Relaxed point defects in AgTaTeO6 (P312)

Each is one defect in a periodic cell, named by the atoms that it adds and removes. Nearby atoms may have rearranged, and its site needn't be the most stable one. Unless it was free, the lattice is the bulk crystal's, which may come from another functional.

One Ag vacancy (Ag7O48Ta8Te8, charge -1), relaxed in r2SCAN:
71
Lattice="0 0 -10.2044 -5.2913 -9.1648 0 -10.5826 0 0" pbc="T T T"
Ag -7.974 -4.601 -10.202
O -13.789 -9.121 -8.742
O -8.6 -9.093 -8.7
O -11.612 -7.44 -8.67
O -6.386 -7.379 -8.745
O -14.159 -6.346 -8.701
O -8.932 -6.342 -8.67
O -11.218 -4.569 -8.669
O -5.924 -4.533 -8.743
O -8.998 -2.908 -8.694
O -3.704 -2.862 -8.746
O -11.589 -1.846 -8.741
O -6.261 -1.778 -8.742
Ta -5.292 -6.13 -7.719
Te -5.295 -3.058 -7.651
Ta -7.957 -1.527 -7.713
Ta -2.639 -1.52 -7.718
Te -13.225 -7.663 -7.623
Te -7.931 -7.624 -7.623
Ta -10.588 -6.118 -7.572
Te -10.609 -3.062 -7.619
O -7.283 -9.13 -6.609
O -14.85 -7.468 -6.608
O -4.697 -4.555 -6.596
O -6.887 -2.829 -6.59
O -9.627 -1.751 -6.604
O -4.297 -1.794 -6.593
O -12.626 -9.152 -6.546
O -9.514 -7.439 -6.523
O -12.269 -6.383 -6.526
O -6.937 -6.363 -6.549
O -9.98 -4.532 -6.522
O -12.199 -2.834 -6.547
Ag -7.879 -4.55 -5.102
Ag -2.704 -4.55 -5.102
Ag -5.291 -0.07 -5.103
Ag -0.001 -0.003 -5.104
O -8.54 -9.143 -3.661
O -11.65 -7.426 -3.684
O -14.229 -6.353 -3.66
O -8.899 -6.373 -3.683
O -11.186 -4.517 -3.681
O -8.967 -2.823 -3.657
O -13.882 -9.121 -3.599
O -6.318 -7.458 -3.598
O -5.886 -4.548 -3.611
O -3.695 -2.822 -3.613
O -6.286 -1.789 -3.616
O -11.538 -1.739 -3.598
Te -7.946 -7.654 -2.585
Te -13.237 -7.616 -2.586
Ta -10.58 -6.106 -2.632
Te -5.29 -3.053 -2.555
Te -10.557 -3.05 -2.583
Ta -5.294 -6.123 -2.487
Ta -7.945 -1.513 -2.49
Ta -2.628 -1.518 -2.49
O -12.564 -9.086 -1.509
O -7.382 -9.113 -1.463
O -14.778 -7.374 -1.464
O -9.555 -7.428 -1.536
O -12.237 -6.333 -1.538
O -7.009 -6.338 -1.508
O -9.947 -4.56 -1.535
O -4.661 -4.528 -1.462
O -12.166 -2.899 -1.509
O -6.878 -2.856 -1.462
O -9.575 -1.835 -1.463
O -4.324 -1.771 -1.464
Ag -10.584 -9.128 -0.001
Ag -13.194 -4.602 0

One Ta vacancy (Ag8O48Ta7Te8, charge -5), relaxed in r2SCAN:
71
Lattice="0 0 -10.2044 -5.2913 -9.1648 0 -10.5826 0 0" pbc="T T T"
Ag -5.273 -9.121 -9.999
Ag -7.914 -4.594 -10.006
Ag -2.688 -4.595 -9.991
Ag -5.291 -0.004 -9.966
O -6.371 -7.585 -8.852
O -14.059 -6.325 -8.872
O -6.029 -4.438 -8.858
O -3.684 -2.839 -8.756
O -13.856 -9.136 -8.743
O -8.595 -9.098 -8.677
O -11.625 -7.469 -8.675
O -8.921 -6.34 -8.75
O -11.163 -4.538 -8.743
O -9.006 -2.804 -8.743
O -11.587 -1.803 -8.743
O -6.241 -1.756 -8.683
Te -13.424 -7.516 -7.654
Te -7.734 -7.518 -7.652
Ta -10.578 -6.193 -7.656
Te -5.296 -3.288 -7.656
Te -10.586 -3.049 -7.654
Ta -7.861 -1.478 -7.651
Ta -2.728 -1.482 -7.659
O -12.561 -9.102 -6.635
O -7.325 -9.144 -6.553
O -9.534 -7.463 -6.628
O -12.234 -6.334 -6.563
O -10.002 -4.539 -6.565
O -12.168 -2.811 -6.568
O -6.906 -2.839 -6.557
O -9.587 -1.801 -6.565
O -4.354 -1.755 -6.635
O -4.565 -4.437 -6.453
O -14.763 -7.567 -6.427
O -7.099 -6.323 -6.439
Ag -10.574 -9.163 -5.344
Ag -5.317 -9.106 -5.327
Ag -7.888 -4.59 -5.318
Ag -2.683 -4.613 -5.314
O -13.833 -9.129 -3.624
O -8.569 -9.122 -3.62
O -6.331 -7.461 -3.602
O -11.62 -7.446 -3.624
O -8.917 -6.366 -3.62
O -14.185 -6.345 -3.608
O -11.221 -4.54 -3.618
O -5.927 -4.537 -3.606
O -8.974 -2.872 -3.618
O -3.692 -2.841 -3.621
O -11.548 -1.766 -3.62
O -6.259 -1.77 -3.625
Te -13.223 -7.641 -2.551
Ta -10.578 -6.114 -2.559
Ta -5.287 -6.115 -2.555
Ta -7.933 -1.531 -2.562
Ta -2.643 -1.53 -2.557
Te -7.935 -7.641 -2.547
Te -10.581 -3.059 -2.548
Te -5.288 -3.058 -2.548
O -12.594 -9.129 -1.484
O -7.325 -9.135 -1.482
O -14.827 -7.454 -1.498
O -9.537 -7.445 -1.481
O -12.237 -6.371 -1.482
O -6.972 -6.347 -1.497
O -9.946 -4.548 -1.484
O -4.648 -4.542 -1.495
O -12.185 -2.864 -1.482
O -6.884 -2.836 -1.48
O -9.612 -1.763 -1.488
O -4.317 -1.769 -1.482

One Ta vacancy (Ag8O48Ta7Te8, charge -3, atomic moments summing to 1.8 μB), loosely relaxed in r2SCAN:
71
Lattice="0 0 -10.2044 -5.2913 -9.1648 0 -10.5826 0 0" pbc="T T T"
Ag -5.342 -9.108 -9.999
Ag -7.865 -4.552 -9.989
Ag -2.677 -4.631 -9.987
Ag -5.297 -0.002 -9.982
O -6.317 -7.589 -8.775
O -14.087 -6.308 -8.848
O -8.915 -6.339 -8.76
O -6.058 -4.486 -8.781
O -3.695 -2.834 -8.76
O -13.899 -9.142 -8.73
O -8.574 -9.098 -8.695
O -11.644 -7.476 -8.67
O -11.17 -4.545 -8.74
O -8.993 -2.824 -8.737
O -11.579 -1.799 -8.736
O -6.253 -1.781 -8.691
Te -13.426 -7.525 -7.651
Te -7.781 -7.541 -7.658
Ta -10.596 -6.191 -7.665
Te -5.297 -3.236 -7.655
Te -10.582 -3.058 -7.654
Ta -2.716 -1.487 -7.655
Ta -7.874 -1.477 -7.641
O -12.574 -9.094 -6.635
O -7.328 -9.13 -6.553
O -9.517 -7.44 -6.618
O -12.261 -6.308 -6.574
O -9.989 -4.549 -6.57
O -6.904 -2.86 -6.55
O -12.171 -2.822 -6.573
O -9.587 -1.805 -6.568
O -4.346 -1.771 -6.617
O -14.808 -7.568 -6.451
O -7.074 -6.258 -6.533
O -4.521 -4.482 -6.542
Ag -10.58 -9.156 -5.327
Ag -5.268 -9.123 -5.312
Ag -7.921 -4.662 -5.323
Ag -2.724 -4.564 -5.311
O -13.828 -9.125 -3.63
O -8.557 -9.119 -3.611
O -11.616 -7.436 -3.62
O -6.334 -7.441 -3.611
O -8.908 -6.354 -3.62
O -14.177 -6.339 -3.602
O -11.225 -4.539 -3.609
O -5.918 -4.541 -3.621
O -8.973 -2.875 -3.619
O -3.681 -2.859 -3.627
O -11.546 -1.768 -3.625
O -6.257 -1.775 -3.628
Te -13.217 -7.642 -2.552
Ta -5.28 -6.115 -2.551
Te -10.579 -3.054 -2.553
Te -5.287 -3.058 -2.56
Ta -7.928 -1.528 -2.559
Ta -2.642 -1.528 -2.552
Te -7.931 -7.634 -2.545
Ta -10.576 -6.112 -2.546
O -12.593 -9.13 -1.483
O -7.301 -9.126 -1.479
O -14.824 -7.462 -1.501
O -9.527 -7.437 -1.477
O -12.237 -6.37 -1.475
O -6.963 -6.345 -1.484
O -9.929 -4.534 -1.485
O -4.658 -4.537 -1.493
O -12.175 -2.858 -1.481
O -6.884 -2.853 -1.486
O -9.615 -1.753 -1.495
O -4.316 -1.772 -1.494

One Ta vacancy (Ag8O48Ta7Te8, charge -4, atomic moments summing to 0.9 μB), loosely relaxed in r2SCAN:
71
Lattice="0 0 -10.2044 -5.2913 -9.1648 0 -10.5826 0 0" pbc="T T T"
Ag -5.314 -9.115 -9.985
Ag -7.902 -4.579 -9.997
Ag -2.682 -4.623 -9.979
Ag -5.284 -0.006 -9.973
O -14.065 -6.323 -8.852
O -6.036 -4.456 -8.85
O -6.338 -7.574 -8.811
O -3.683 -2.835 -8.765
O -13.864 -9.144 -8.742
O -8.575 -9.094 -8.68
O -11.626 -7.476 -8.67
O -8.913 -6.341 -8.744
O -11.17 -4.548 -8.735
O -8.998 -2.824 -8.742
O -11.579 -1.801 -8.74
O -6.243 -1.767 -8.695
Ta -10.582 -6.198 -7.652
Te -5.293 -3.271 -7.67
Te -10.582 -3.057 -7.654
Ta -7.862 -1.485 -7.653
Ta -2.719 -1.485 -7.657
Te -13.416 -7.531 -7.65
Te -7.748 -7.528 -7.645
O -12.565 -9.11 -6.632
O -7.319 -9.14 -6.551
O -9.522 -7.457 -6.614
O -12.241 -6.336 -6.559
O -9.993 -4.545 -6.564
O -6.9 -2.859 -6.566
O -12.169 -2.82 -6.572
O -9.586 -1.803 -6.572
O -4.348 -1.773 -6.633
O -7.087 -6.293 -6.467
O -4.547 -4.471 -6.509
O -14.783 -7.581 -6.443
Ag -5.278 -9.125 -5.319
Ag -7.915 -4.617 -5.317
Ag -2.707 -4.584 -5.327
Ag -5.277 -0.001 -5.335
O -13.83 -9.123 -3.627
O -8.565 -9.116 -3.617
O -11.621 -7.434 -3.621
O -6.334 -7.448 -3.605
O -8.918 -6.356 -3.619
O -14.184 -6.339 -3.604
O -11.227 -4.534 -3.612
O -5.929 -4.536 -3.614
O -8.982 -2.866 -3.617
O -3.694 -2.839 -3.627
O -11.552 -1.761 -3.621
O -6.265 -1.77 -3.628
Te -13.222 -7.637 -2.551
Ta -10.581 -6.108 -2.551
Ta -5.286 -6.11 -2.551
Te -10.587 -3.05 -2.552
Te -5.292 -3.055 -2.559
Ta -7.935 -1.526 -2.554
Ta -2.648 -1.524 -2.552
Te -7.936 -7.633 -2.547
O -12.597 -9.127 -1.482
O -7.323 -9.125 -1.478
O -14.828 -7.455 -1.499
O -9.534 -7.433 -1.478
O -12.24 -6.368 -1.476
O -6.97 -6.341 -1.491
O -9.942 -4.531 -1.486
O -4.652 -4.534 -1.499
O -12.185 -2.858 -1.484
O -6.888 -2.842 -1.486
O -9.621 -1.752 -1.492
O -4.324 -1.766 -1.489

One Ta vacancy (Ag8O48Ta7Te8, charge -2, atomic moments summing to 2.8 μB), loosely relaxed in r2SCAN:
71
Lattice="0 0 -10.2044 -5.2913 -9.1648 0 -10.5826 0 0" pbc="T T T"
Ag -5.367 -9.099 -10.001
Ag -13.257 -4.685 -9.987
Ag -7.852 -4.548 -10.002
Ag -5.287 -0.006 -10.01
O -6.301 -7.581 -8.761
O -14.096 -6.267 -8.768
O -8.91 -6.333 -8.752
O -6.062 -4.494 -8.771
O -3.681 -2.858 -8.756
O -13.883 -9.133 -8.742
O -8.566 -9.095 -8.691
O -11.645 -7.462 -8.683
O -11.184 -4.548 -8.732
O -8.992 -2.831 -8.735
O -11.577 -1.796 -8.737
O -6.246 -1.78 -8.693
Te -13.375 -7.556 -7.651
Te -7.785 -7.549 -7.655
Ta -10.582 -6.183 -7.653
Te -5.292 -3.229 -7.658
Te -10.585 -3.056 -7.654
Ta -7.875 -1.494 -7.653
Ta -2.709 -1.49 -7.655
O -12.589 -9.101 -6.621
O -7.299 -9.129 -6.557
O -9.514 -7.446 -6.614
O -12.262 -6.327 -6.562
O -9.984 -4.547 -6.571
O -4.519 -4.5 -6.555
O -6.907 -2.868 -6.558
O -12.173 -2.825 -6.572
O -9.593 -1.791 -6.575
O -4.344 -1.781 -6.62
O -14.853 -7.58 -6.532
O -7.07 -6.249 -6.546
Ag -10.572 -9.162 -5.299
Ag -15.8 -9.099 -5.313
Ag -7.919 -4.677 -5.311
Ag -2.743 -4.548 -5.309
O -13.847 -9.12 -3.632
O -8.559 -9.118 -3.612
O -11.624 -7.431 -3.614
O -6.333 -7.443 -3.614
O -8.909 -6.351 -3.624
O -14.19 -6.346 -3.615
O -11.23 -4.535 -3.611
O -5.922 -4.539 -3.619
O -8.974 -2.874 -3.621
O -3.684 -2.86 -3.628
O -11.545 -1.763 -3.626
O -6.262 -1.775 -3.624
Te -13.225 -7.637 -2.553
Ta -5.288 -6.111 -2.551
Te -10.58 -3.052 -2.553
Te -5.289 -3.058 -2.557
Ta -7.933 -1.527 -2.558
Ta -2.642 -1.528 -2.553
Te -7.933 -7.634 -2.548
Ta -10.579 -6.107 -2.546
O -12.6 -9.124 -1.49
O -7.302 -9.123 -1.478
O -14.824 -7.447 -1.489
O -9.529 -7.433 -1.481
O -12.25 -6.355 -1.473
O -6.967 -6.344 -1.486
O -9.93 -4.532 -1.484
O -4.655 -4.537 -1.49
O -12.178 -2.859 -1.481
O -6.887 -2.853 -1.481
O -4.317 -1.772 -1.494
O -9.62 -1.749 -1.493

One Te vacancy (Ag8O48Ta8Te7, charge -6), loosely relaxed in r2SCAN:
71
Lattice="0 0 -10.2044 -5.2913 -9.1648 0 -10.5826 0 0" pbc="T T T"
Ag -15.841 -9.145 -9.995
Ag -10.612 -9.1 -9.983
Ag -13.236 -4.645 -9.986
Ag -7.949 -4.589 -9.93
O -8.603 -0.138 -8.973
O -11.48 -7.37 -8.917
O -3.772 -6.227 -8.936
O -8.504 -9.12 -8.742
O -6.324 -7.49 -8.691
O -8.877 -6.336 -8.738
O -11.278 -4.535 -8.686
O -5.97 -4.504 -8.739
O -8.996 -2.906 -8.748
O -3.729 -2.801 -8.744
O -11.592 -1.831 -8.748
O -6.231 -1.714 -8.709
Te -10.505 -3.099 -7.654
Te -5.379 -3.094 -7.659
Ta -2.648 -1.526 -7.655
Ta -7.944 -1.203 -7.677
Te -7.949 -7.545 -7.649
Ta -10.867 -6.264 -7.634
Ta -5.034 -6.261 -7.649
O -7.381 -9.119 -6.561
O -9.572 -7.496 -6.603
O -7.025 -6.328 -6.565
O -9.915 -4.502 -6.562
O -4.619 -4.527 -6.61
O -6.89 -2.889 -6.572
O -12.145 -2.791 -6.56
O -4.292 -1.824 -6.567
O -9.646 -1.71 -6.624
O -4.436 -7.369 -6.359
O -7.285 -0.117 -6.399
O -12.12 -6.225 -6.339
Ag -7.934 -4.568 -5.379
Ag -15.833 -9.134 -5.314
Ag -13.231 -4.618 -5.317
Ag -5.361 -0.011 -5.322
O -13.871 -9.129 -3.59
O -8.567 -9.123 -3.608
O -11.602 -7.469 -3.594
O -6.332 -7.451 -3.611
O -8.893 -6.353 -3.621
O -14.179 -6.337 -3.598
O -11.202 -4.528 -3.62
O -5.906 -4.546 -3.62
O -8.979 -2.855 -3.617
O -3.675 -2.871 -3.612
O -11.542 -1.764 -3.615
O -6.251 -1.781 -3.614
Te -13.22 -7.641 -2.551
Ta -10.574 -6.115 -2.568
Ta -5.277 -6.118 -2.552
Te -10.576 -3.058 -2.553
Te -5.288 -3.064 -2.551
Ta -2.638 -1.532 -2.552
Te -7.928 -7.636 -2.549
Ta -7.928 -1.531 -2.54
O -12.559 -9.129 -1.511
O -7.29 -9.13 -1.488
O -14.827 -7.463 -1.502
O -9.522 -7.443 -1.491
O -6.953 -6.359 -1.482
O -12.257 -6.332 -1.515
O -9.956 -4.543 -1.488
O -4.653 -4.538 -1.488
O -12.178 -2.869 -1.49
O -6.882 -2.868 -1.481
O -9.615 -1.781 -1.486
O -4.319 -1.766 -1.493

One Te vacancy (Ag8O48Ta8Te7, charge -2), relaxed in r2SCAN:
71
Lattice="0 0 -10.2044 -5.2913 -9.1648 0 -10.5826 0 0" pbc="T T T"
Ag -10.574 -0.071 -10.051
Ag -10.568 -9.057 -9.992
Ag -2.703 -4.612 -10.038
Ag -7.938 -4.58 -9.901
O -3.659 -6.158 -8.857
O -8.777 -0.032 -8.865
O -11.522 -7.488 -8.828
O -8.54 -9.103 -8.744
O -6.317 -7.473 -8.689
O -8.927 -6.323 -8.748
O -11.288 -4.552 -8.685
O -6.006 -4.531 -8.712
O -8.971 -2.895 -8.721
O -3.757 -2.804 -8.73
O -11.594 -1.822 -8.741
O -6.284 -1.714 -8.707
Te -7.971 -7.543 -7.662
Te -10.527 -3.093 -7.653
Ta -2.666 -1.52 -7.655
Ta -7.971 -1.189 -7.688
Ta -10.897 -6.257 -7.622
Ta -5.025 -6.272 -7.65
Te -5.39 -3.082 -7.647
O -7.392 -9.096 -6.58
O -9.6 -7.454 -6.6
O -7.02 -6.282 -6.6
O -9.926 -4.536 -6.584
O -4.63 -4.548 -6.615
O -6.929 -2.864 -6.56
O -12.159 -2.8 -6.567
O -4.325 -1.809 -6.564
O -9.642 -1.701 -6.624
O -7.213 -0.036 -6.482
O -4.44 -7.514 -6.445
O -12.301 -6.145 -6.445
Ag -7.932 -4.586 -5.408
Ag -5.302 -9.112 -5.267
Ag -13.162 -4.559 -5.262
Ag -5.376 -0.068 -5.313
O -13.827 -9.137 -3.609
O -8.552 -9.13 -3.603
O -11.588 -7.461 -3.612
O -6.308 -7.462 -3.616
O -14.164 -6.359 -3.611
O -8.879 -6.363 -3.622
O -5.886 -4.555 -3.621
O -11.202 -4.543 -3.615
O -8.957 -2.873 -3.619
O -3.647 -2.891 -3.621
O -11.528 -1.771 -3.628
O -6.231 -1.788 -3.626
Te -13.196 -7.652 -2.551
Ta -10.553 -6.123 -2.554
Ta -5.254 -6.126 -2.55
Te -10.557 -3.065 -2.553
Te -5.27 -3.072 -2.556
Ta -2.621 -1.536 -2.552
Te -7.907 -7.639 -2.546
Ta -7.905 -1.54 -2.55
O -12.558 -9.139 -1.49
O -7.25 -9.134 -1.481
O -14.799 -7.459 -1.491
O -9.5 -7.448 -1.478
O -12.225 -6.36 -1.494
O -6.931 -6.362 -1.481
O -9.923 -4.546 -1.485
O -4.623 -4.544 -1.485
O -12.161 -2.867 -1.479
O -6.859 -2.867 -1.481
O -9.599 -1.767 -1.49
O -4.301 -1.767 -1.499

One Te vacancy (Ag8O48Ta8Te7, charge -3, atomic moments summing to 0.9 μB), relaxed in r2SCAN:
71
Lattice="0 0 -10.2044 -5.2913 -9.1648 0 -10.5826 0 0" pbc="T T T"
Ag -10.591 -9.047 -9.98
Ag -2.72 -4.615 -10.015
Ag -10.583 -0.059 -10.043
Ag -7.953 -4.575 -9.907
O -3.692 -6.186 -8.858
O -8.751 -0.05 -8.884
O -11.53 -7.461 -8.817
O -8.552 -9.096 -8.74
O -6.338 -7.47 -8.694
O -8.932 -6.317 -8.736
O -11.299 -4.542 -8.689
O -5.996 -4.527 -8.732
O -9.005 -2.885 -8.733
O -3.769 -2.793 -8.735
O -11.613 -1.816 -8.739
O -6.292 -1.721 -8.719
Te -7.977 -7.534 -7.653
Te -10.543 -3.085 -7.652
Te -5.405 -3.085 -7.655
Ta -2.685 -1.512 -7.655
Ta -7.982 -1.21 -7.692
Ta -5.063 -6.254 -7.648
Ta -10.885 -6.238 -7.619
O -7.41 -9.097 -6.573
O -9.601 -7.448 -6.588
O -7.023 -6.303 -6.577
O -9.951 -4.515 -6.568
O -4.645 -4.538 -6.612
O -6.938 -2.864 -6.571
O -12.177 -2.792 -6.565
O -4.339 -1.809 -6.566
O -9.659 -1.697 -6.62
O -7.242 -0.044 -6.492
O -4.434 -7.483 -6.447
O -12.277 -6.154 -6.429
Ag -7.948 -4.574 -5.401
Ag -5.313 -9.098 -5.284
Ag -13.177 -4.558 -5.269
Ag -5.399 -0.057 -5.328
O -13.809 -9.14 -3.614
O -8.529 -9.133 -3.601
O -11.572 -7.464 -3.612
O -6.295 -7.465 -3.613
O -14.146 -6.363 -3.608
O -8.864 -6.368 -3.613
O -5.866 -4.564 -3.624
O -11.185 -4.549 -3.611
O -8.948 -2.872 -3.622
O -3.635 -2.893 -3.626
O -11.519 -1.78 -3.63
O -6.217 -1.794 -3.63
Te -13.178 -7.658 -2.553
Ta -10.538 -6.125 -2.552
Te -10.545 -3.068 -2.554
Te -5.254 -3.078 -2.562
Ta -7.894 -1.546 -2.553
Ta -2.61 -1.541 -2.552
Te -7.892 -7.646 -2.54
Ta -5.24 -6.132 -2.55
O -12.541 -9.147 -1.493
O -7.243 -9.14 -1.476
O -14.783 -7.468 -1.495
O -9.487 -7.454 -1.474
O -12.21 -6.371 -1.491
O -6.912 -6.371 -1.478
O -4.613 -4.551 -1.487
O -9.916 -4.548 -1.484
O -12.145 -2.865 -1.479
O -6.846 -2.873 -1.491
O -9.582 -1.773 -1.495
O -4.285 -1.78 -1.502

One interstitial O atom (Ag8O49Ta8Te8, charge -2), loosely relaxed in r2SCAN:
73
Lattice="0 0 -10.2044 -5.2913 -9.1648 0 -10.5826 0 0" pbc="T T T"
Ag -7.782 -4.524 -10.203
Ag -2.792 -4.523 -10.203
Ag -5.266 -0.169 -10.196
O -8.629 -6.238 -8.75
O -8.479 -9.098 -8.705
O -11.686 -7.757 -8.749
O -14.238 -6.448 -8.709
O -5.869 -4.556 -8.67
O -11.476 -4.354 -8.747
O -9.073 -2.791 -8.715
O -3.72 -2.791 -8.662
O -6.32 -1.812 -8.675
O -6.257 -7.486 -8.593
O -0.994 -1.669 -8.594
O -8.671 -0.012 -8.602
Ta -10.597 -6.118 -8.293
Te -13.208 -7.692 -7.61
Te -7.923 -7.582 -7.608
Ta -5.238 -6.117 -7.561
Te -10.66 -3.064 -7.612
Te -5.307 -3.053 -7.586
Ta -7.992 -1.584 -7.577
Ta -2.685 -1.467 -7.551
O -9.639 -7.371 -6.83
O -12.167 -6.311 -6.835
O -9.981 -4.655 -6.837
O -7.41 -9.063 -6.456
O -14.748 -7.395 -6.462
O -6.923 -6.344 -6.495
O -4.615 -4.514 -6.536
O -6.919 -2.921 -6.542
O -1.645 -2.816 -6.493
O -9.632 -1.878 -6.467
O -4.39 -1.72 -6.531
O -7.353 -0.016 -6.501
Ag -10.571 -8.822 -5.11
Ag -12.877 -4.791 -5.098
Ag -8.325 -4.81 -5.097
Ag -10.568 -0.023 -5.1
O -13.74 -9.098 -3.742
O -6.413 -7.432 -3.741
O -14.239 -6.382 -3.722
O -5.951 -4.545 -3.668
O -3.645 -2.957 -3.653
O -8.922 -2.829 -3.711
O -11.524 -1.896 -3.73
O -6.178 -1.755 -3.659
O -3.23 -0.046 -3.689
O -11.512 -7.407 -3.374
O -8.997 -6.347 -3.378
O -11.17 -4.673 -3.376
Ta -5.336 -6.15 -2.651
Te -7.955 -7.718 -2.589
Te -13.232 -7.61 -2.602
Te -10.49 -3.084 -2.594
Te -5.263 -3.089 -2.612
Ta -2.58 -1.613 -2.617
Ta -7.878 -1.496 -2.631
Ta -10.566 -6.134 -1.918
O -14.896 -7.517 -1.615
O -9.574 -1.698 -1.601
O -1.91 -0.038 -1.591
O -12.669 -9.12 -1.495
O -6.919 -6.475 -1.502
O -12.535 -6.249 -1.478
O -4.698 -4.595 -1.532
O -9.668 -4.379 -1.467
O -12.074 -2.818 -1.483
O -6.849 -2.835 -1.532
O -4.25 -1.85 -1.52
O -9.468 -7.766 -1.44
O -10.593 -6.119 -0.004
Ag -10.582 -0.009 0

One interstitial Ag atom (Ag9O48Ta8Te8, charge +1), relaxed in r2SCAN:
73
Lattice="0 0 -10.2044 -5.2913 -9.1648 0 -10.5826 0 0" pbc="T T T"
Ag -7.909 -4.567 -10.201
O -13.792 -9.101 -8.755
O -6.381 -7.397 -8.758
O -5.915 -4.536 -8.754
O -3.685 -2.86 -8.752
O -11.557 -1.824 -8.752
O -6.254 -1.768 -8.753
O -8.6 -9.092 -8.694
O -14.154 -6.335 -8.696
O -8.984 -2.896 -8.687
O -11.562 -7.404 -8.522
O -8.969 -6.314 -8.528
O -11.205 -4.601 -8.514
Ta -5.297 -6.115 -7.685
Te -5.287 -3.055 -7.683
Ta -7.93 -1.517 -7.679
Ta -2.633 -1.528 -7.688
Te -13.233 -7.642 -7.606
Te -7.928 -7.639 -7.609
Te -10.577 -3.037 -7.596
Ta -10.578 -6.106 -7.224
O -7.266 -9.136 -6.606
O -14.861 -7.466 -6.606
O -6.923 -6.374 -6.551
O -4.693 -4.544 -6.603
O -6.87 -2.826 -6.601
O -4.295 -1.798 -6.605
O -9.607 -1.719 -6.596
O -12.635 -9.142 -6.547
O -12.175 -2.797 -6.54
O -9.481 -7.482 -6.409
O -12.321 -6.37 -6.412
O -9.939 -4.471 -6.397
Ag -7.774 -4.493 -5.107
Ag -2.806 -4.484 -5.106
Ag -5.28 -0.19 -5.104
Ag -0.006 -0.002 -5.103
O -11.683 -7.49 -3.823
O -8.851 -6.375 -3.821
O -11.236 -4.473 -3.809
O -8.524 -9.148 -3.668
O -14.251 -6.384 -3.679
O -8.992 -2.813 -3.667
O -13.903 -9.152 -3.616
O -6.304 -7.462 -3.615
O -5.883 -4.542 -3.616
O -3.709 -2.818 -3.612
O -6.29 -1.799 -3.614
O -11.558 -1.724 -3.605
Ta -10.59 -6.115 -3.001
Te -13.244 -7.649 -2.625
Te -7.934 -7.64 -2.619
Te -10.591 -3.049 -2.613
Ta -5.286 -6.114 -2.526
Te -5.295 -3.054 -2.537
Ta -7.951 -1.542 -2.525
Ta -2.652 -1.516 -2.515
O -9.601 -7.4 -1.698
O -12.204 -6.324 -1.707
O -9.959 -4.616 -1.701
O -12.574 -9.099 -1.528
O -7.369 -9.095 -1.46
O -14.783 -7.405 -1.466
O -7.013 -6.33 -1.531
O -4.66 -4.537 -1.465
O -12.182 -2.907 -1.52
O -6.892 -2.867 -1.462
O -9.608 -1.836 -1.458
O -4.332 -1.767 -1.458
Ag -10.616 -6.098 -0.009
Ag -2.683 -4.568 -0.003
Ag -10.575 0.001 -0.003
Ag -5.303 -0.032 -0.008

One interstitial Ta atom (Ag8O48Ta9Te8, charge +5), loosely relaxed in r2SCAN:
73
Lattice="0 0 -10.2044 -5.2913 -9.1648 0 -10.5826 0 0" pbc="T T T"
Ag -7.735 -4.462 -10.203
Ag -5.318 -0.23 -10.202
O -13.795 -9.07 -8.825
O -6.409 -7.419 -8.827
O -11.601 -7.172 -8.838
O -9.149 -6.459 -8.84
O -3.654 -6.271 -8.772
O -10.991 -4.695 -8.838
O -8.889 -2.865 -8.764
O -11.529 -1.838 -8.827
O -3.329 -0.031 -8.773
O -5.918 -4.518 -8.735
O -3.71 -2.872 -8.739
O -6.243 -1.783 -8.734
Te -7.937 -7.751 -7.733
Te -13.325 -7.582 -7.73
Ta -5.382 -6.097 -7.67
Te -10.485 -2.996 -7.729
Ta -2.613 -1.613 -7.681
Ta -7.875 -1.455 -7.659
Te -5.29 -3.057 -7.637
Ta -10.583 -6.108 -7.257
O -12.529 -8.991 -6.69
O -4.311 -7.438 -6.652
O -7.116 -6.355 -6.698
O -12.105 -2.982 -6.699
O -1.988 -0.018 -6.655
O -9.532 -7.531 -6.59
O -12.338 -6.312 -6.586
O -4.749 -4.572 -6.563
O -9.884 -4.488 -6.579
O -6.868 -2.767 -6.557
O -4.246 -1.833 -6.565
O -9.575 -1.711 -6.648
Ag -7.726 -4.473 -5.11
Ag -2.847 -4.453 -5.102
Ag -5.273 -0.241 -5.096
Ag -0.013 -0.001 -5.103
O -5.823 -4.569 -3.655
O -6.341 -1.833 -3.656
O -11.638 -7.53 -3.646
O -6.267 -7.43 -3.566
O -8.828 -6.308 -3.642
O -11.295 -4.489 -3.637
O -3.713 -2.75 -3.647
O -1.021 -1.711 -3.559
O -8.601 -0.022 -3.566
O -8.638 -8.99 -3.516
O -14.054 -6.357 -3.524
O -9.07 -2.981 -3.527
Ta -10.585 -6.112 -2.971
Te -5.295 -3.052 -2.58
Te -13.23 -7.753 -2.495
Te -7.84 -7.577 -2.494
Ta -5.197 -6.091 -2.536
Te -10.689 -2.999 -2.491
Ta -7.978 -1.62 -2.544
Ta -2.71 -1.45 -2.516
O -6.931 -6.262 -1.453
O -4.658 -4.511 -1.48
O -6.877 -2.875 -1.482
O -4.353 -1.774 -1.473
O -7.26 -0.034 -1.452
O -7.36 -9.058 -1.388
O -14.751 -7.422 -1.391
O -9.561 -7.171 -1.388
O -12.01 -6.467 -1.39
O -10.179 -4.696 -1.39
O -1.696 -2.871 -1.442
O -9.637 -1.849 -1.39
Ag -15.86 -9.161 -0.004
Ta -10.581 -6.109 -0.011
Ag -2.846 -4.476 0.001
